Relaxed point defects in Cu2InAlSeS3 (P1)

Each is one defect in a periodic cell, named by the atoms that it adds and removes. Nearby atoms may have rearranged, and its site needn't be the most stable one. Unless it was free, the lattice is the bulk crystal's, which may come from another functional.

Ge in place of one Se atom (Al6Cu12GeIn6S18Se5, charge -2), relaxed in r2SCAN:
48
Lattice="8.2124 -2.7113 5.4704 8.2123 2.72 -5.4722 2.6936 8.2472 5.4684" pbc="T T T"
In 10.709 2.667 -2.637
Se 3.966 1.386 -1.365
S 12.349 4.22 -1.366
Se 9.41 6.802 -1.356
Ge 9.333 1.079 -1.29
S 6.873 4.286 -1.296
Al 8.179 2.773 -0.113
Al 13.557 2.868 -0.06
Cu 0.039 0.039 0.007
Cu 5.511 0.037 0.024
Cu 10.967 0.023 -0.029
Cu 10.965 5.422 -0.003
S 12.238 1.518 1.226
S 1.282 1.582 1.2
S 4.037 4.136 1.205
S 9.527 4.099 1.234
S 14.991 4.102 1.228
S 6.723 7.041 1.246
S 12.153 7.019 1.173
S 9.504 9.583 1.175
S 6.679 1.604 1.258
In 8.15 0.15 2.595
Cu 10.82 2.75 2.556
Cu 16.259 2.728 2.567
Cu 5.249 2.761 2.579
In 13.604 5.651 2.632
Cu 10.76 8.275 2.555
In 13.738 0.159 2.667
In 8.153 5.555 2.665
Se 6.679 -1.361 4.099
S 9.596 1.538 4.094
Se 6.613 4.101 4.117
Se 12.123 4.139 4.111
S 4.106 6.993 4.142
S 9.532 6.981 4.121
S 15.076 6.975 4.114
Al 10.825 0.156 5.417
Al 10.801 5.647 5.43
Al 16.302 5.612 5.417
Cu 8.19 2.767 5.461
Cu 13.68 2.815 5.48
Al 5.362 5.631 5.466
S 9.429 4.314 6.687
S 12.244 6.815 6.739
S 6.77 6.9 6.661
Cu 7.994 5.542 8.03
In 10.88 2.901 8.135
Cu 13.53 5.51 8.1

Ge in place of one Se atom (Al6Cu12GeIn6S18Se5), relaxed in r2SCAN:
48
Lattice="8.2124 -2.7113 5.4704 8.2123 2.72 -5.4722 2.6936 8.2472 5.4684" pbc="T T T"
In 10.697 2.748 -2.781
Se 3.937 1.384 -1.371
S 12.266 4.242 -1.39
S 6.821 4.281 -1.372
Se 9.403 6.818 -1.371
Ge 9.4 1.13 -1.25
Al 8.054 2.831 -0.074
Al 13.516 2.891 -0.106
Cu 5.483 0.076 0.029
Cu 10.961 5.503 0.01
S 12.115 1.545 1.139
S 1.242 1.616 1.179
S 9.507 4.123 1.187
S 14.961 4.099 1.191
S 4.045 4.157 1.197
S 12.233 7.03 1.187
S 6.73 7.059 1.22
S 6.639 1.618 1.283
S 9.578 9.601 1.265
Cu 10.76 8.077 2.541
In 8.12 0.173 2.641
In 13.617 0.171 2.623
Cu 5.223 2.806 2.621
Cu 10.78 2.79 2.555
Cu 16.242 2.767 2.556
In 8.151 5.593 2.644
In 13.656 5.611 2.662
Se 6.649 -1.355 4.104
S 9.59 1.559 4.095
Se 6.638 4.122 4.106
Se 12.11 4.144 4.096
S 4.086 7.019 4.12
S 9.556 7.05 4.149
S 15.124 6.982 4.123
Al 10.83 0.186 5.413
Al 10.804 5.636 5.439
Al 16.362 5.62 5.442
Al 5.381 5.679 5.412
Cu 8.232 -2.655 5.462
Cu 8.176 2.77 5.458
Cu 13.69 2.823 5.462
Cu 13.653 8.125 5.473
S 9.403 4.335 6.672
S 6.767 6.926 6.657
S 12.216 6.832 6.756
Cu 7.996 5.568 8.021
In 10.873 2.922 8.104
Cu 13.533 5.506 8.075

Ge in place of one Se atom (Al6Cu12GeIn6S18Se5, charge +2), loosely relaxed in r2SCAN:
48
Lattice="8.2124 -2.7113 5.4704 8.2123 2.72 -5.4722 2.6936 8.2472 5.4684" pbc="T T T"
In 10.491 2.835 -2.538
S 6.793 4.409 -1.443
Se 9.422 6.847 -1.368
Se 3.965 1.375 -1.3
S 12.23 4.202 -1.314
Ge 9.203 0.666 -1.072
Al 8.335 3.259 -0.335
Al 13.556 2.869 -0.075
Cu 11.007 5.62 0.026
S 7.438 1.341 0.48
S 12.143 1.518 1.153
S 1.202 1.586 1.217
S 14.972 4.126 1.167
S 4.067 4.157 1.204
S 9.619 4.197 1.233
S 6.722 7.07 1.219
S 12.222 7.092 1.271
S 9.562 9.622 1.253
Cu 16.282 2.856 2.526
Cu 10.597 8.022 2.528
In 8.266 0.12 2.636
Cu 10.814 2.737 2.56
In 8.049 5.539 2.606
In 13.622 0.143 2.655
In 13.659 5.586 2.659
Cu 4.869 3.135 2.989
Se 6.659 -1.32 4.037
S 9.619 1.545 4.114
Se 12.129 4.102 4.08
S 15.127 6.991 4.103
S 4.09 7.052 4.148
Se 6.628 4.132 4.2
S 9.477 6.91 4.155
Cu 8.194 -2.621 5.44
Al 10.793 5.532 5.43
Al 16.355 5.63 5.439
Al 10.83 0.154 5.475
Cu 8.23 2.747 5.477
Cu 13.685 2.85 5.492
Al 5.352 5.737 5.487
Cu 8.058 8.148 5.477
Cu 13.758 8.009 5.599
S 9.382 4.32 6.702
S 12.262 6.719 6.739
S 6.615 7.009 6.865
Cu 7.982 5.589 8
In 10.897 2.95 8.125
Cu 13.585 5.499 8.139

Ge in place of one Se atom (Al6Cu12GeIn6S18Se5, charge +1, atomic moments summing to 0.7 μB), loosely relaxed in r2SCAN:
48
Lattice="8.2124 -2.7113 5.4704 8.2123 2.72 -5.4722 2.6936 8.2472 5.4684" pbc="T T T"
In 10.807 2.702 -2.829
Se 3.932 1.374 -1.381
S 12.259 4.229 -1.375
S 6.856 4.265 -1.36
Se 9.414 6.832 -1.39
Ge 9.389 1.175 -1.25
Al 13.538 2.879 -0.094
Cu 5.501 0.084 -0.01
Al 8.015 2.825 -0.001
Cu 10.955 5.52 0
S 12.13 1.549 1.156
S 1.265 1.57 1.216
S 4.053 4.149 1.189
S 9.516 4.118 1.188
S 14.988 4.09 1.186
S 12.234 7.048 1.174
S 6.726 7.076 1.196
S 6.614 1.593 1.311
S 9.588 9.6 1.25
In 13.64 0.161 2.631
Cu 5.201 2.812 2.645
Cu 10.776 2.786 2.562
Cu 16.254 2.764 2.558
In 8.143 5.61 2.619
In 13.665 5.602 2.632
Cu 10.794 8.108 2.553
In 8.118 0.178 2.674
Se 6.65 -1.378 4.111
S 9.602 1.551 4.111
Se 6.655 4.115 4.089
Se 12.129 4.137 4.083
S 4.101 7.038 4.083
S 15.107 6.998 4.102
S 9.576 7.064 4.127
Al 10.833 0.164 5.425
Al 10.81 5.627 5.409
Al 16.366 5.633 5.419
Al 5.384 5.678 5.373
Cu 8.246 -2.663 5.459
Cu 8.186 2.773 5.455
Cu 13.701 2.82 5.455
Cu 13.67 8.141 5.485
S 6.809 6.9 6.614
S 9.416 4.34 6.654
S 12.203 6.885 6.705
Cu 8.005 5.555 8.015
Cu 13.517 5.561 8.024
In 10.878 2.926 8.085

Ge in place of one Se atom (Al12Cu24GeIn12S36Se11, charge -1, atomic moments summing to 0.6 μB), relaxed in r2SCAN:
96
Lattice="8.2563 -8.2414 -5.4696 5.4748 5.4342 -10.9432 5.4311 5.533 10.9394" pbc="T T T"
S 12.355 -1.253 -12.258
Se 9.408 1.285 -12.298
Al 13.625 -2.733 -11.019
Al 8.145 2.833 -10.972
Cu 10.969 -0.019 -10.915
S 6.757 1.463 -9.767
S 12.172 -3.939 -9.658
S 9.546 -1.413 -9.707
S 15.025 -1.432 -9.713
S 12.215 1.504 -9.692
S 9.542 4.082 -9.73
Cu 5.355 2.603 -8.362
Cu 10.774 2.723 -8.372
Cu 10.774 -2.752 -8.32
In 8.171 0.088 -8.263
In 13.677 0.062 -8.277
In 7.989 5.412 -8.136
S 9.619 -3.999 -6.789
Se 6.676 -1.427 -6.812
Se 12.189 -1.449 -6.81
S 9.667 1.431 -6.814
S 15.097 1.472 -6.792
Se 12.13 4.046 -6.812
Ge 6.609 3.809 -6.731
Al 10.861 -5.403 -5.491
Al 5.363 0.075 -5.488
Al 10.886 0.055 -5.496
Al 16.346 0.091 -5.49
Cu 8.217 2.618 -5.469
Cu 13.7 2.721 -5.452
Al 10.79 5.58 -5.536
Cu 8.213 8.162 -5.45
Cu 8.237 -2.752 -5.44
Cu 2.76 2.738 -5.429
S 9.42 4.233 -4.28
S 9.509 -6.687 -4.237
S 6.821 -4.147 -4.24
S 12.31 -4.149 -4.249
S 3.982 -1.236 -4.239
S 9.493 -1.23 -4.229
S 14.966 -1.223 -4.232
S 6.789 1.273 -4.187
S 12.294 1.323 -4.236
S 14.942 4.252 -4.236
S 12.243 6.781 -4.244
Cu 8.08 -5.513 -2.887
Cu 8.082 -0.054 -2.855
Cu 2.586 -0.016 -2.879
Cu 13.556 -0.021 -2.874
Cu 13.519 5.45 -2.891
Cu 8.035 5.453 -2.908
In 5.441 -2.655 -2.799
In 10.929 -2.676 -2.793
In 10.89 2.836 -2.834
In 16.416 2.843 -2.788
In 5.393 2.855 -2.836
In 10.887 8.304 -2.808
Se 3.927 1.345 -1.355
S 6.859 4.221 -1.354
S 12.324 4.225 -1.352
Se 9.37 6.81 -1.359
Se 9.427 -4.163 -1.336
S 6.879 -1.261 -1.331
S 12.356 -1.249 -1.338
Se 9.416 1.331 -1.345
Se 14.883 1.345 -1.345
Al 8.116 -2.646 -0.026
Al 13.583 -2.634 -0.02
Cu 0.027 0.012 0.03
Cu 5.48 0.004 0.006
Cu 10.973 -0.002 0.023
Al 8.093 2.844 -0.042
Al 13.57 2.857 -0.031
Cu 5.49 5.465 0.021
Cu 10.925 5.468 -0.008
S 12.208 -3.941 1.239
S 9.544 -1.39 1.228
S 15.013 -1.379 1.226
S 6.722 1.539 1.219
S 12.199 1.546 1.236
S 9.517 4.091 1.226
S 9.536 9.561 1.248
Cu 10.796 -2.739 2.592
Cu 5.295 2.72 2.569
Cu 10.777 2.745 2.587
In 8.152 0.103 2.667
In 13.646 0.118 2.681
In 8.127 5.569 2.686
Se 12.13 -1.382 4.128
S 4.11 1.515 4.098
S 9.584 1.517 4.128
Se 6.616 4.075 4.132
S 9.545 6.988 4.146
Al 10.826 0.139 5.442
Cu 8.181 2.746 5.491
S 6.827 4.29 9.598
